Relaxed structures from a DFT study of the reaction Hf(NEtMe)4 → Hf(NEtMe)3* + NEtMe* (dissociative adsorption) on bare α-quartz SiO2(0001), closed by siloxane bridges

They can include metastable forms and reference structures, such as a clean host or a free molecule. Learned potentials proposed many of the starting structures, and made any amorphous part.

A slab (C12H46HfN4O77Si35), relaxed in r2SCAN+rVV10 with the first 56 atoms held:
175
Lattice="12.8783 0 0 -6.4392 11.153 0 0 0 30" pbc="T T F"
O 4.898 0.035 6
H 0.004 0.703 6.009
O 0.299 1.628 6
H 8.283 2.296 6.009
O 8.578 3.221 6
H 3.683 3.89 6.009
O 3.978 4.815 6
H -0.916 5.483 6.009
O -0.621 6.408 6
H 7.363 7.076 6.009
O 7.658 8.001 6
H 2.764 8.669 6.009
O 3.058 9.595 6
H -1.836 10.263 6.009
H 6.634 0.006 6.192
H 2.035 1.599 6.192
H 10.314 3.192 6.192
H 5.714 4.786 6.192
H 1.115 6.379 6.192
H -3.484 7.972 6.192
H 4.794 9.565 6.192
O 7.541 0.274 6.441
O 2.942 1.867 6.441
O -1.658 3.46 6.441
O 6.621 5.053 6.441
O 2.022 6.647 6.441
O -2.578 8.24 6.441
O 5.701 9.833 6.441
Si 4.106 0.968 7.098
Si -0.493 2.562 7.098
Si 7.786 4.155 7.098
Si 3.187 5.748 7.098
Si -1.413 7.341 7.098
Si 6.866 8.935 7.098
Si 2.267 10.528 7.098
O 9.677 0.513 7.697
O 5.077 2.107 7.697
O 0.478 3.7 7.697
O 8.757 5.293 7.697
O 4.157 6.887 7.697
O -0.442 8.48 7.697
O -5.042 10.073 7.697
O -0.869 1.538 8.291
O 7.41 3.131 8.291
O 2.81 4.724 8.291
O -1.789 6.317 8.291
O 6.49 7.911 8.291
O 1.891 9.504 8.291
O -2.709 11.097 8.291
Si 10.744 0.739 8.89
Si 6.144 2.333 8.89
Si 1.545 3.926 8.89
Si -3.054 5.519 8.89
Si 5.225 7.113 8.89
Si 0.625 8.706 8.89
Si -3.974 10.299 8.89
O 5.611 5.625 9.333
O 1.993 2.493 9.438
O 10.348 4.071 9.375
O 0.975 7.228 9.406
O 6.552 0.888 9.458
O 4.855 10.483 9.465
O -3.875 8.817 9.635
O 5.288 3.098 10.007
O 2 0.048 10.147
O 10.106 1.577 10.103
O 4.643 7.969 10.133
O 1.024 4.784 10.171
O -3.548 6.323 10.191
O 0.128 9.561 10.174
Si 5.348 4.598 10.534
Si 10.217 3.091 10.641
Si 2.006 1.543 10.73
Si 0.901 6.302 10.717
Si 4.8 9.473 10.72
Si 0.078 11.077 10.743
Si -4.064 7.717 10.839
O 6.667 4.667 11.437
O 8.908 3.406 11.51
O 4.074 4.986 11.458
O 7.404 7.178 11.524
O -1.42 3.296 11.649
O -0.459 6.369 11.613
O 7.727 0.451 11.684
O 0.708 1.63 11.689
O 3.251 1.989 11.676
O 2.05 6.895 11.705
O 6.123 9.6 11.66
O 3.538 9.832 11.665
O -1.225 11.116 11.707
O -3.277 8.298 12.124
Si 7.007 5.89 12.443
Si 8.674 3.671 13.09
Si 4.272 5.12 13.083
Si -0.549 6.189 13.238
Si 7.813 0.845 13.261
Si 0.705 1.408 13.301
Si 3.42 2.223 13.277
Si -1.335 3.363 13.267
O 8.17 5.197 13.347
O 5.633 5.988 13.32
Si 2.144 7.134 13.31
Si 6.332 9.714 13.276
Si 3.423 9.931 13.284
Si -1.288 10.959 13.33
O 7.731 2.438 13.573
O 4.245 3.578 13.622
Si -2.661 8.23 13.622
O -5.588 10.983 13.605
O -0.425 4.633 13.652
O 2.638 8.6 13.748
O -1.62 9.453 13.734
O 9.174 0.154 13.776
O 3.122 5.956 13.835
O -1.927 6.799 13.766
O 4.128 0.912 13.892
O -0.681 2.01 13.853
O 1.938 2.251 13.935
O 10.07 3.527 13.894
O 0.679 6.954 13.949
O 6.925 8.378 13.928
O 4.884 9.968 13.942
O 6.578 0.138 14.007
O -3.614 8.371 14.895
Si 7.714 8.24 15.373
H 6.026 4.516 15.455
H 11.368 0.238 15.982
N 7.481 6.706 16.045
H 5.418 6.965 16.025
H 3.173 0.444 16.142
H 8.48 4.855 16.233
H -3.354 6.269 16.193
H 5.342 1.525 16.252
H -1.046 2.674 16.28
H 1.187 3.393 16.315
O 7.251 9.462 16.297
C 5.812 4.894 16.455
H -2.071 10.366 16.512
C 8.57 5.896 16.56
C 6.159 6.373 16.574
H 4.75 4.742 16.66
H 10.034 1.057 16.786
C 3.861 0.098 16.932
C 11.08 0.762 16.895
C -0.917 1.978 17.121
C 4.896 1.19 17.191
C 1.32 2.821 17.244
H 6.373 4.288 17.168
N 0.49 1.629 17.255
H 2.375 2.558 17.33
H 6.082 6.671 17.631
H 11.132 0.061 17.736
H 4.443 2.051 17.687
H 8.596 5.901 17.66
Hf -5.34 10.875 17.679
H 5.703 0.822 17.826
H -1.254 2.525 18.018
H 1.073 3.491 18.082
N -3.371 10.879 18.097
H 4.833 8.319 18.91
H -1.956 9.517 18.874
H 7.357 8.386 19.062
C -2.601 10.348 19.199
N 6.651 10.315 19.402
H -1.952 11.104 19.658
C 6.721 8.913 19.788
C 5.366 8.215 19.858
H -0.431 1.044 20.046
H -3.272 9.976 19.975
H 5.491 7.15 20.068
C 5.911 11.147 20.329
H 4.839 10.91 20.355
H 4.743 8.634 20.649
H 7.229 8.818 20.762
H 6.296 11.038 21.353

A slab (C12H46HfN4O77Si35), relaxed in r2SCAN+rVV10 with the first 56 atoms held:
175
Lattice="12.8783 0 0 -6.4392 11.153 0 0 0 30" pbc="T T F"
O 4.898 0.035 6
H 0.004 0.703 6.009
O 0.299 1.628 6
H 8.283 2.296 6.009
O 8.578 3.221 6
H 3.683 3.89 6.009
O 3.978 4.815 6
H -0.916 5.483 6.009
O -0.621 6.408 6
H 7.363 7.076 6.009
O 7.658 8.001 6
H 2.764 8.669 6.009
O 3.058 9.595 6
H -1.836 10.263 6.009
H 6.634 0.006 6.192
H 2.035 1.599 6.192
H 10.314 3.192 6.192
H 5.714 4.786 6.192
H 1.115 6.379 6.192
H -3.484 7.972 6.192
H 4.794 9.565 6.192
O 7.541 0.274 6.441
O 2.942 1.867 6.441
O -1.658 3.46 6.441
O 6.621 5.053 6.441
O 2.022 6.647 6.441
O -2.578 8.24 6.441
O 5.701 9.833 6.441
Si 4.106 0.968 7.098
Si -0.493 2.562 7.098
Si 7.786 4.155 7.098
Si 3.187 5.748 7.098
Si -1.413 7.341 7.098
Si 6.866 8.935 7.098
Si 2.267 10.528 7.098
O 9.677 0.513 7.697
O 5.077 2.107 7.697
O 0.478 3.7 7.697
O 8.757 5.293 7.697
O 4.157 6.887 7.697
O -0.442 8.48 7.697
O -5.042 10.073 7.697
O -0.869 1.538 8.291
O 7.41 3.131 8.291
O 2.81 4.724 8.291
O -1.789 6.317 8.291
O 6.49 7.911 8.291
O 1.891 9.504 8.291
O -2.709 11.097 8.291
Si 10.744 0.739 8.89
Si 6.144 2.333 8.89
Si 1.545 3.926 8.89
Si -3.054 5.519 8.89
Si 5.225 7.113 8.89
Si 0.625 8.706 8.89
Si -3.974 10.299 8.89
O 6.548 0.864 9.409
O 1.997 2.494 9.443
O 10.242 4.052 9.417
O 1.048 7.247 9.423
O 4.632 10.393 9.353
O 5.681 5.676 9.473
O -3.776 8.857 9.616
O 1.862 0.033 10.096
O 0.98 4.753 10.142
O -3.662 6.344 10.139
O 4.589 7.916 10.122
O 0.064 9.536 10.148
O 10.172 1.556 10.154
O 5.707 3.192 10.193
Si 4.562 9.436 10.632
Si 1.885 1.508 10.699
Si 10.158 3.077 10.684
Si 0.997 6.265 10.687
Si 0.045 11.052 10.687
Si 5.649 4.71 10.755
Si -3.728 7.801 10.886
O 5.84 9.885 11.501
O 5.168 0.058 11.616
O 0.576 1.655 11.645
O 8.838 3.227 11.625
O -1.466 3.428 11.642
O 4.273 4.725 11.623
O -0.304 6.351 11.641
O 2.246 6.641 11.646
O -2.302 8.216 11.578
O 3.259 9.526 11.598
O 7.724 0.282 11.658
O 3.122 1.835 11.691
O 6.822 5.201 11.795
O 8.13 7.689 12.138
Si 5.947 9.871 13.109
Si 8.805 3.085 13.243
Si -1.306 3.473 13.247
Si 4.153 4.557 13.229
Si -2.143 8.292 13.174
Si 3.25 9.425 13.225
Si -1.279 10.983 13.23
Si 7.838 0.362 13.273
Si 0.533 1.387 13.251
Si 3.248 1.845 13.304
Si -0.327 6.18 13.252
Si 2.363 6.701 13.261
Si 6.883 5.259 13.421
O -1.049 9.425 13.539
O 6.307 8.393 13.558
O -5.839 10.966 13.551
O 8.833 1.544 13.692
O 4.251 3.029 13.717
O -0.277 4.626 13.675
O 3.357 7.882 13.695
O 3.794 0.424 13.821
O -0.811 2.052 13.816
O 2.819 5.246 13.779
O -1.656 6.872 13.78
O 1.929 10.1 13.828
O 4.519 10.252 13.768
O 6.384 0.648 13.899
O 7.531 3.841 13.853
O 10.123 3.763 13.881
O 5.364 5.358 13.906
O 0.917 6.956 13.915
O 1.799 2.091 13.961
Si 7.871 8.152 14.015
O -3.452 8.661 13.985
H -3.212 5.85 14.498
N 7.623 6.403 14.655
C 8.914 5.949 15.258
H 5.723 6.919 15.504
O 7.674 8.945 15.481
H 8.78 4.996 15.756
H -2.304 9.853 15.808
H 11.221 0.79 15.853
C 6.64 6.468 15.867
H 6.018 4.35 15.967
H -3.653 6.71 15.975
H 0.043 2.514 16.352
H 4.943 0.077 16.55
H 7.109 7.167 16.55
C 6.385 5.16 16.594
H 4.939 10.364 16.59
C 11.53 0.286 16.779
H -0.195 9.141 16.847
C -2.024 10.287 16.769
N 0.068 0.51 17.033
H 7.258 4.81 17.145
Hf -5.16 10.026 17.086
C 0.417 1.909 17.191
H 1.503 2.025 17.215
H 5.612 5.375 17.334
C -1.067 9.332 17.478
N -3.251 10.568 17.49
H 9.577 0.427 17.705
H -1.557 8.376 17.678
C 10.607 0.725 17.914
H 10.62 1.81 18.031
H 0.014 2.345 18.115
H -0.71 9.735 18.427
H 3.831 1.173 18.482
H -3.907 7.796 18.46
N 7.122 8.748 18.579
C 3.366 0.198 18.697
H 5.087 9.246 18.657
H 10.913 0.282 18.865
H 7.66 6.766 19.03
H 5.448 7.582 19.132
C 8.08 7.785 19.1
H 2.396 0.403 19.169
C 5.813 8.621 19.181
H -2.456 10.845 19.451
H 5.789 8.921 20.238
C -4.359 8.042 20.539
H -3.915 9.035 20.625
H -3.62 7.303 20.857
H 7.676 7.986 21.229

A slab (C12H46HfN4O77Si35), relaxed in r2SCAN+rVV10 with the first 56 atoms held:
175
Lattice="12.8783 0 0 -6.4392 11.153 0 0 0 30" pbc="T T F"
O 4.898 0.035 6
H 0.004 0.703 6.009
O 0.299 1.628 6
H 8.283 2.296 6.009
O 8.578 3.222 6
H 3.683 3.89 6.009
O 3.978 4.815 6
H -0.916 5.483 6.009
O -0.621 6.408 6
H 7.363 7.076 6.009
O 7.658 8.001 6
H 2.764 8.669 6.009
O 3.058 9.595 6
H -1.836 10.263 6.009
H 6.634 0.006 6.192
H 2.035 1.599 6.192
H 10.314 3.192 6.192
H 5.714 4.786 6.192
H 1.115 6.379 6.192
H -3.484 7.972 6.192
H 4.794 9.565 6.192
O 7.541 0.274 6.441
O 2.942 1.867 6.441
O -1.658 3.46 6.441
O 6.621 5.054 6.441
O 2.022 6.647 6.441
O -2.578 8.24 6.441
O 5.701 9.833 6.441
Si 4.106 0.968 7.098
Si -0.493 2.562 7.098
Si 7.786 4.155 7.098
Si 3.186 5.748 7.098
Si -1.413 7.342 7.098
Si 6.866 8.935 7.098
Si 2.267 10.528 7.098
O 9.677 0.514 7.697
O 5.077 2.107 7.697
O 0.478 3.7 7.697
O 8.757 5.293 7.697
O 4.157 6.887 7.697
O -0.442 8.48 7.697
O -5.042 10.073 7.697
O -0.869 1.538 8.291
O 7.41 3.131 8.291
O 2.81 4.724 8.291
O -1.789 6.317 8.291
O 6.49 7.911 8.291
O 1.891 9.504 8.291
O -2.709 11.097 8.291
Si 10.744 0.739 8.89
Si 6.144 2.333 8.89
Si 1.545 3.926 8.89
Si -3.054 5.519 8.89
Si 5.224 7.113 8.89
Si 0.625 8.706 8.89
Si -3.974 10.299 8.89
O 10.393 4.068 9.296
O 6.573 0.885 9.422
O 1.949 2.465 9.399
O 1.002 7.224 9.374
O 4.751 10.461 9.445
O -3.817 8.817 9.574
O 5.728 5.747 9.685
O 5.345 3.189 9.978
O 1.91 0.008 10.131
O 10.163 1.601 10.129
O 4.538 7.985 10.07
O 1.032 4.779 10.174
O -3.617 6.314 10.168
O 0.1 9.552 10.166
Si 10.286 3.14 10.591
Si 1.891 1.509 10.677
Si 0.924 6.309 10.687
Si 4.635 9.459 10.691
Si 0.058 11.075 10.698
Si 5.377 4.574 10.79
Si -3.718 7.786 10.838
O 8.973 3.551 11.43
O 3.949 4.979 11.486
O 5.17 0.077 11.614
O 7.721 0.39 11.648
O 0.578 1.62 11.617
O 3.124 1.926 11.632
O -1.332 3.434 11.56
O -0.437 6.416 11.574
O -2.419 8.361 11.625
O 5.946 9.701 11.615
O 2.07 6.911 11.67
O 3.352 9.721 11.654
O 8.056 7.521 12.042
O 6.252 4.141 12.107
Si 8.901 3.606 13.04
Si 3.954 4.93 13.114
Si 7.822 0.726 13.227
Si 0.554 1.46 13.235
Si 3.228 2.074 13.236
Si -1.191 3.573 13.168
Si -0.495 6.324 13.204
Si -2.281 8.458 13.236
Si 6.08 9.912 13.216
Si -1.308 11.129 13.239
Si 2.147 7.024 13.285
Si 3.291 9.719 13.284
O 8.543 2.11 13.525
O 4.069 3.382 13.589
O -0.207 4.778 13.582
O 8.012 4.804 13.574
O -1.197 9.574 13.645
O -5.746 11.062 13.596
O -1.868 6.967 13.744
Si 7.958 7.839 13.673
O 3.816 0.69 13.81
O -0.778 2.148 13.794
O 10.277 3.967 13.782
Si 6.435 4.577 13.751
O 2.668 5.588 13.796
O 5.246 5.696 13.754
O 3.122 8.193 13.775
O 6.357 0.792 13.883
O 1.776 2.264 13.898
O 0.667 7.23 13.871
O 6.53 8.549 13.89
O -3.684 8.889 13.882
O 4.663 10.327 13.852
O 2.129 10.625 13.899
O 8.024 6.834 14.91
N 6.333 3.814 15.273
H 8.421 3.57 15.572
H 4.338 4.363 15.683
H 4.48 1.804 15.831
H 5.44 7.717 15.802
C 7.473 3.28 16.009
H -3.629 10.631 15.964
H 7.448 2.188 16.084
H 9.828 5.145 16.078
H -2.249 8.482 16.129
C 5.163 3.845 16.161
H -0.672 4.775 16.355
H -0.976 6.513 16.486
H 4.337 6.527 16.479
H -6.01 10.794 16.46
H -1.388 9.94 16.611
C 4.695 2.483 16.654
C 5.034 7.333 16.744
Hf 7.933 7.243 16.865
C -2.22 9.283 16.871
C -3.517 10.068 16.903
H 7.456 3.689 17.027
H 5.447 4.458 17.024
C -1.148 5.547 16.963
C -2.642 5.255 17.087
N -4.707 9.255 17.122
H 3.785 2.602 17.245
H 4.446 8.142 17.204
H 5.441 2.005 17.291
C -5.85 10.132 17.326
H 6.113 9.564 17.489
H 10.105 4.282 17.588
N 6.088 6.862 17.635
H -3.449 10.822 17.704
N -3.419 6.28 17.781
H -2.007 8.825 17.838
H -0.647 5.551 17.932
H -5.7 10.779 18.202
H 4.764 5.611 18.67
C 5.53 6.377 18.88
C -2.966 6.55 19.129
H -1.919 6.877 19.16
H 7.142 5.009 19.328
H 4.991 7.196 19.385
H -3.561 7.35 19.576
H -3.057 5.664 19.776
C 6.575 5.805 19.816
H 7.281 6.575 20.132
H 6.105 5.396 20.711
